Relaxed structures from a DFT study of the etch step *RuOF2 + *F → RuOF3(g) (the Ru is an adatom, and takes F from the terrace) on Ru(0001) with 1.0 F per nm² on its terrace

They can include metastable forms and reference structures, such as a clean host or a free molecule. Learned potentials proposed many of the starting structures, and made any amorphous part.

A slab (3 F, 1 O and 65 Ru atoms), relaxed in r2SCAN+rVV10 with the first 32 atoms held:
69
Lattice="10.788 0 0 -5.394 9.3427 0 0 0 22.5" pbc="T T F"
Ru 0 1.557 6
Ru 2.697 1.557 6
Ru 5.394 1.557 6
Ru 8.091 1.557 6
Ru -1.348 3.893 6
Ru 1.349 3.893 6
Ru 4.046 3.893 6
Ru 6.743 3.893 6
Ru -2.697 6.229 6
Ru 0 6.229 6
Ru 2.697 6.229 6
Ru 5.394 6.229 6
Ru -4.045 8.564 6
Ru -1.348 8.564 6
Ru 1.349 8.564 6
Ru 4.046 8.564 6
Ru 1.349 0.779 8.126
Ru 4.045 0.779 8.126
Ru 6.743 0.779 8.126
Ru 9.44 0.779 8.126
Ru 0 3.114 8.126
Ru 2.697 3.114 8.126
Ru 5.394 3.114 8.126
Ru 8.091 3.114 8.126
Ru -1.348 5.45 8.126
Ru 1.349 5.45 8.126
Ru 4.046 5.45 8.126
Ru 6.743 5.45 8.126
Ru -2.697 7.786 8.126
Ru 0 7.786 8.126
Ru 2.697 7.786 8.126
Ru 5.394 7.786 8.126
Ru -2.703 6.219 10.241
Ru -0.008 6.227 10.224
Ru 2.693 6.233 10.25
Ru 5.403 6.23 10.239
Ru -1.356 8.577 10.248
Ru 2.693 1.544 10.254
Ru 0 1.559 10.262
Ru 5.394 1.555 10.258
Ru 8.086 1.554 10.257
Ru -1.343 3.891 10.27
Ru 1.346 3.889 10.255
Ru 4.043 3.892 10.257
Ru 6.738 3.896 10.257
Ru -4.047 8.569 10.274
Ru 1.361 8.562 10.277
Ru 4.037 8.558 10.257
Ru 1.328 0.773 12.298
Ru 4.054 0.797 12.291
Ru 6.737 0.799 12.306
Ru 9.446 0.786 12.302
Ru -0.026 3.101 12.307
Ru 2.697 3.106 12.339
Ru 5.419 3.113 12.304
Ru 8.084 3.105 12.303
Ru 1.253 5.388 12.343
Ru 6.706 5.436 12.298
Ru -1.34 5.468 12.308
Ru -2.685 7.767 12.301
Ru -0.048 7.803 12.288
Ru 5.414 7.81 12.3
Ru 4.158 5.393 12.353
Ru 2.702 7.832 12.382
F -1.368 7.018 13.935
Ru 2.673 5.787 14.185
F 2.698 3.623 14.323
O 2.653 7.645 14.284
F 2.648 5.543 16.036

A slab (3 F, 1 O and 65 Ru atoms), relaxed in r2SCAN+rVV10 with the first 32 atoms held:
69
Lattice="10.788 0 0 -5.394 9.3427 0 0 0 22.5" pbc="T T F"
Ru 0 1.557 6
Ru 2.697 1.557 6
Ru 5.394 1.557 6
Ru 8.091 1.557 6
Ru -1.348 3.893 6
Ru 1.349 3.893 6
Ru 4.046 3.893 6
Ru 6.743 3.893 6
Ru -2.697 6.229 6
Ru 0 6.229 6
Ru 2.697 6.229 6
Ru 5.394 6.229 6
Ru -4.045 8.564 6
Ru -1.348 8.564 6
Ru 1.349 8.564 6
Ru 4.046 8.564 6
Ru 1.349 0.779 8.126
Ru 4.045 0.779 8.126
Ru 6.743 0.779 8.126
Ru 9.44 0.779 8.126
Ru 0 3.114 8.126
Ru 2.697 3.114 8.126
Ru 5.394 3.114 8.126
Ru 8.091 3.114 8.126
Ru -1.348 5.45 8.126
Ru 1.349 5.45 8.126
Ru 4.046 5.45 8.126
Ru 6.743 5.45 8.126
Ru -2.697 7.786 8.126
Ru 0 7.786 8.126
Ru 2.697 7.786 8.126
Ru 5.394 7.786 8.126
Ru 2.698 1.556 10.231
Ru -1.357 3.886 10.24
Ru 1.343 3.901 10.234
Ru 6.749 3.902 10.244
Ru -0.004 6.244 10.248
Ru -1.348 8.561 10.247
Ru 4.035 8.564 10.248
Ru 0.002 1.556 10.271
Ru 5.391 1.551 10.252
Ru 8.088 1.566 10.251
Ru 4.028 3.903 10.266
Ru -2.696 6.235 10.273
Ru 2.703 6.227 10.293
Ru 5.377 6.216 10.267
Ru -4.044 8.569 10.265
Ru 1.35 8.564 10.258
Ru 1.339 0.758 12.3
Ru 6.764 0.779 12.308
Ru 9.423 0.772 12.296
Ru -0.011 3.136 12.301
Ru 2.614 3.07 12.349
Ru 8.075 3.1 12.3
Ru -1.325 5.447 12.304
Ru 1.309 5.452 12.297
Ru 6.78 5.493 12.299
Ru -2.712 7.786 12.298
Ru -0.017 7.846 12.294
Ru 2.695 7.81 12.306
Ru 5.398 7.8 12.288
Ru 4.062 0.796 12.374
Ru 5.514 3.069 12.355
Ru 4.055 5.538 12.405
O 3.264 1.933 13.882
F -0.015 4.672 13.939
Ru 4.189 3.66 14.156
F 4.697 5.63 14.421
F 4.479 3.374 15.981

A slab (3 F, 1 O and 65 Ru atoms), relaxed in r2SCAN+rVV10 with the first 32 atoms held:
69
Lattice="10.788 0 0 -5.394 9.3427 0 0 0 22.5" pbc="T T F"
Ru 0 1.557 6
Ru 2.697 1.557 6
Ru 5.394 1.557 6
Ru 8.091 1.557 6
Ru -1.348 3.893 6
Ru 1.349 3.893 6
Ru 4.046 3.893 6
Ru 6.743 3.893 6
Ru -2.697 6.229 6
Ru 0 6.229 6
Ru 2.697 6.229 6
Ru 5.394 6.229 6
Ru -4.045 8.564 6
Ru -1.348 8.564 6
Ru 1.349 8.564 6
Ru 4.046 8.564 6
Ru 1.349 0.779 8.126
Ru 4.045 0.779 8.126
Ru 6.743 0.779 8.126
Ru 9.44 0.779 8.126
Ru 0 3.114 8.126
Ru 2.697 3.114 8.126
Ru 5.394 3.114 8.126
Ru 8.091 3.114 8.126
Ru -1.348 5.45 8.126
Ru 1.349 5.45 8.126
Ru 4.046 5.45 8.126
Ru 6.743 5.45 8.126
Ru -2.697 7.786 8.126
Ru 0 7.786 8.126
Ru 2.697 7.786 8.126
Ru 5.394 7.786 8.126
Ru 2.7 1.551 10.234
Ru 8.083 1.553 10.249
Ru 1.345 3.898 10.23
Ru -0.006 6.234 10.246
Ru 5.404 6.233 10.246
Ru -4.058 8.564 10.24
Ru -1.34 8.557 10.249
Ru -0.003 1.564 10.272
Ru 5.393 1.569 10.292
Ru -1.348 3.898 10.265
Ru 4.042 3.881 10.264
Ru 6.721 3.887 10.266
Ru -2.693 6.231 10.272
Ru 2.684 6.234 10.253
Ru 1.347 8.57 10.258
Ru 4.05 8.562 10.251
Ru 4.025 0.749 12.294
Ru 1.361 0.761 12.3
Ru 6.759 0.771 12.306
Ru 9.42 0.773 12.297
Ru -0.024 3.12 12.3
Ru 2.614 3.069 12.347
Ru 8.102 3.113 12.289
Ru -1.356 5.442 12.297
Ru 6.796 5.466 12.299
Ru 4.062 5.581 12.35
Ru 0.042 7.743 12.295
Ru -2.693 7.813 12.305
Ru 2.706 7.81 12.309
Ru 5.371 7.784 12.3
Ru 5.472 3.087 12.408
Ru 1.368 5.458 12.375
O 1.953 4.2 13.882
F -2.706 9.321 13.938
Ru 3.91 4.135 14.157
F 5.88 3.616 14.416
F 3.804 4.527 15.981

A molecule (3 F, 1 O and 1 Ru atoms, net moment 1 μB), relaxed in r2SCAN+rVV10:
5
pbc="F F F"
Ru -0.256 -0.085 0.018
O -1.643 -0.231 -0.829
F -0.049 1.179 1.345
F 1.139 0.679 -0.935
F 0.808 -1.542 0.402

A slab (3 F, 1 O and 65 Ru atoms), relaxed in r2SCAN+rVV10 with the first 32 atoms held:
69
Lattice="10.788 0 0 -5.394 9.3427 0 0 0 22.5" pbc="T T F"
Ru 0 1.557 6
Ru 2.697 1.557 6
Ru 5.394 1.557 6
Ru 8.091 1.557 6
Ru -1.348 3.893 6
Ru 1.349 3.893 6
Ru 4.046 3.893 6
Ru 6.743 3.893 6
Ru -2.697 6.229 6
Ru 0 6.229 6
Ru 2.697 6.229 6
Ru 5.394 6.229 6
Ru -4.045 8.564 6
Ru -1.348 8.564 6
Ru 1.349 8.564 6
Ru 4.046 8.564 6
Ru 1.349 0.779 8.126
Ru 4.045 0.779 8.126
Ru 6.743 0.779 8.126
Ru 9.44 0.779 8.126
Ru 0 3.114 8.126
Ru 2.697 3.114 8.126
Ru 5.394 3.114 8.126
Ru 8.091 3.114 8.126
Ru -1.348 5.45 8.126
Ru 1.349 5.45 8.126
Ru 4.046 5.45 8.126
Ru 6.743 5.45 8.126
Ru -2.697 7.786 8.126
Ru 0 7.786 8.126
Ru 2.697 7.786 8.126
Ru 5.394 7.786 8.126
Ru 2.694 1.527 10.207
Ru 8.085 1.565 10.245
Ru 1.327 3.912 10.229
Ru 4.04 8.562 10.246
Ru 0 1.553 10.258
Ru 5.385 1.562 10.279
Ru -1.357 3.893 10.254
Ru 4.041 3.913 10.253
Ru 6.738 3.898 10.261
Ru -2.692 6.231 10.261
Ru -0.001 6.24 10.268
Ru 2.698 6.226 10.278
Ru 5.385 6.224 10.261
Ru -4.052 8.572 10.266
Ru -1.339 8.567 10.257
Ru 1.344 8.569 10.267
Ru 2.614 3.056 12.24
Ru 1.353 0.78 12.306
Ru 6.756 0.773 12.302
Ru 9.419 0.778 12.295
Ru -0.03 3.11 12.281
Ru 8.103 3.122 12.294
Ru 1.353 5.416 12.345
Ru -1.351 5.453 12.298
Ru 6.808 5.496 12.297
Ru -2.705 7.771 12.296
Ru -0.017 7.825 12.307
Ru 2.698 7.816 12.299
Ru 5.398 7.793 12.287
Ru 4.052 0.789 12.387
Ru 5.468 3.095 12.372
Ru 4.064 5.556 12.399
O 3.031 1.951 13.851
Ru 3.689 3.829 14.273
F 1.885 4.797 14.368
F 5.504 3.024 14.476
F 4.374 5.72 14.502

A slab (3 F, 1 O and 65 Ru atoms), relaxed in r2SCAN+rVV10 with the first 32 atoms held:
69
Lattice="10.788 0 0 -5.394 9.3427 0 0 0 22.5" pbc="T T F"
Ru 0 1.557 6
Ru 2.697 1.557 6
Ru 5.394 1.557 6
Ru 8.091 1.557 6
Ru -1.348 3.893 6
Ru 1.349 3.893 6
Ru 4.046 3.893 6
Ru 6.743 3.893 6
Ru -2.697 6.229 6
Ru 0 6.229 6
Ru 2.697 6.229 6
Ru 5.394 6.229 6
Ru -4.045 8.564 6
Ru -1.348 8.564 6
Ru 1.349 8.564 6
Ru 4.046 8.564 6
Ru 1.349 0.779 8.126
Ru 4.045 0.779 8.126
Ru 6.743 0.779 8.126
Ru 9.44 0.779 8.126
Ru 0 3.114 8.126
Ru 2.697 3.114 8.126
Ru 5.394 3.114 8.126
Ru 8.091 3.114 8.126
Ru -1.348 5.45 8.126
Ru 1.349 5.45 8.126
Ru 4.046 5.45 8.126
Ru 6.743 5.45 8.126
Ru -2.697 7.786 8.126
Ru 0 7.786 8.126
Ru 2.697 7.786 8.126
Ru 5.394 7.786 8.126
Ru 5.391 1.552 10.245
Ru 1.344 3.898 10.239
Ru 4.043 3.905 10.25
Ru 6.751 3.903 10.225
Ru 0 1.558 10.25
Ru 2.697 1.551 10.258
Ru 8.084 1.56 10.256
Ru -1.352 3.889 10.257
Ru -2.699 6.235 10.262
Ru 0.001 6.233 10.265
Ru 2.698 6.229 10.264
Ru 5.385 6.231 10.261
Ru -4.052 8.566 10.261
Ru -1.355 8.557 10.255
Ru 1.348 8.566 10.255
Ru 4.041 8.565 10.25
Ru 1.318 0.756 12.299
Ru 4.047 0.754 12.331
Ru 6.769 0.784 12.294
Ru 9.431 0.779 12.303
Ru -0.039 3.121 12.292
Ru 2.615 3.106 12.349
Ru 5.437 3.101 12.307
Ru 8.074 3.116 12.299
Ru -1.35 5.447 12.299
Ru 1.308 5.47 12.3
Ru 6.768 5.463 12.293
Ru -2.708 7.772 12.299
Ru 0.003 7.769 12.294
Ru 2.687 7.799 12.3
Ru 5.392 7.805 12.296
Ru 4.057 5.499 12.353
O 2.554 3.113 14.251
F 4.325 1.08 14.409
F 4.328 5.131 14.418
Ru 4.371 3.107 14.463
F 5.736 3.091 15.738

A slab (3 F, 1 O and 65 Ru atoms, net moment 1.2 μB), relaxed in r2SCAN+rVV10 with the first 32 atoms held:
69
Lattice="10.788 0 0 -5.394 9.3427 0 0 0 22.5" pbc="T T F"
Ru 0 1.557 6
Ru 2.697 1.557 6
Ru 5.394 1.557 6
Ru 8.091 1.557 6
Ru -1.348 3.893 6
Ru 1.349 3.893 6
Ru 4.046 3.893 6
Ru 6.743 3.893 6
Ru -2.697 6.229 6
Ru 0 6.229 6
Ru 2.697 6.229 6
Ru 5.394 6.229 6
Ru -4.045 8.564 6
Ru -1.348 8.564 6
Ru 1.349 8.564 6
Ru 4.046 8.564 6
Ru 1.349 0.779 8.126
Ru 4.045 0.779 8.126
Ru 6.743 0.779 8.126
Ru 9.44 0.779 8.126
Ru 0 3.114 8.126
Ru 2.697 3.114 8.126
Ru 5.394 3.114 8.126
Ru 8.091 3.114 8.126
Ru -1.348 5.45 8.126
Ru 1.349 5.45 8.126
Ru 4.046 5.45 8.126
Ru 6.743 5.45 8.126
Ru -2.697 7.786 8.126
Ru 0 7.786 8.126
Ru 2.697 7.786 8.126
Ru 5.394 7.786 8.126
Ru 5.392 1.551 10.248
Ru 1.349 3.893 10.244
Ru 4.044 3.903 10.241
Ru 6.752 3.902 10.227
Ru 4.04 8.565 10.25
Ru 0 1.558 10.251
Ru 2.697 1.556 10.264
Ru 8.084 1.559 10.256
Ru -1.351 3.887 10.26
Ru -2.699 6.234 10.261
Ru 0.001 6.232 10.265
Ru 2.699 6.226 10.265
Ru 5.388 6.233 10.26
Ru -4.052 8.565 10.261
Ru -1.355 8.556 10.255
Ru 1.347 8.565 10.254
Ru 1.313 0.748 12.298
Ru 4.05 0.754 12.33
Ru 6.768 0.78 12.296
Ru 9.43 0.776 12.304
Ru -0.036 3.124 12.293
Ru 5.422 3.104 12.291
Ru 8.067 3.115 12.297
Ru -1.351 5.446 12.3
Ru 1.304 5.473 12.3
Ru 4.057 5.491 12.346
Ru 6.767 5.463 12.293
Ru -2.711 7.769 12.299
Ru 0.002 7.769 12.295
Ru 2.684 7.801 12.3
Ru 5.389 7.801 12.297
Ru 2.63 3.094 12.369
O 2.44 3.097 14.27
F 4.258 1.102 14.427
F 4.239 5.126 14.437
Ru 4.274 3.116 14.482
F 5.75 3.111 15.62

A slab (3 F, 1 O and 65 Ru atoms), relaxed in r2SCAN+rVV10 with the first 32 atoms held:
69
Lattice="10.788 0 0 -5.394 9.3427 0 0 0 22.5" pbc="T T F"
Ru 0 1.557 6
Ru 2.697 1.557 6
Ru 5.394 1.557 6
Ru 8.091 1.557 6
Ru -1.348 3.893 6
Ru 1.349 3.893 6
Ru 4.046 3.893 6
Ru 6.743 3.893 6
Ru -2.697 6.229 6
Ru 0 6.229 6
Ru 2.697 6.229 6
Ru 5.394 6.229 6
Ru -4.045 8.564 6
Ru -1.348 8.564 6
Ru 1.349 8.564 6
Ru 4.046 8.564 6
Ru 1.349 0.779 8.126
Ru 4.045 0.779 8.126
Ru 6.743 0.779 8.126
Ru 9.44 0.779 8.126
Ru 0 3.114 8.126
Ru 2.697 3.114 8.126
Ru 5.394 3.114 8.126
Ru 8.091 3.114 8.126
Ru -1.348 5.45 8.126
Ru 1.349 5.45 8.126
Ru 4.046 5.45 8.126
Ru 6.743 5.45 8.126
Ru -2.697 7.786 8.126
Ru 0 7.786 8.126
Ru 2.697 7.786 8.126
Ru 5.394 7.786 8.126
Ru 2.694 1.522 10.202
Ru 1.336 3.896 10.241
Ru 4.062 3.903 10.242
Ru 5.388 6.23 10.245
Ru -0.017 1.57 10.254
Ru 5.391 1.57 10.259
Ru 8.087 1.563 10.254
Ru -1.351 3.887 10.265
Ru 6.727 3.885 10.274
Ru -2.702 6.227 10.267
Ru -0.001 6.225 10.257
Ru 2.696 6.216 10.285
Ru -4.057 8.559 10.273
Ru -1.349 8.556 10.258
Ru 1.343 8.568 10.253
Ru 4.043 8.564 10.251
Ru 4.045 0.747 12.278
Ru 1.356 0.778 12.289
Ru 6.745 0.776 12.299
Ru 9.403 0.775 12.304
Ru 2.613 3.015 12.25
Ru 8.109 3.112 12.307
Ru -1.378 5.46 12.3
Ru 6.76 5.464 12.298
Ru -2.702 7.77 12.307
Ru -0.018 7.801 12.291
Ru 5.39 7.777 12.292
Ru 2.687 7.857 12.291
Ru 0.002 3.093 12.39
Ru 5.357 3.098 12.351
Ru 1.31 5.502 12.37
Ru 4.066 5.528 12.407
O 1.514 2.82 13.897
Ru 2.863 4.276 14.315
F 4.58 3.179 14.373
F 1.277 5.479 14.478
F 4.158 5.82 14.51
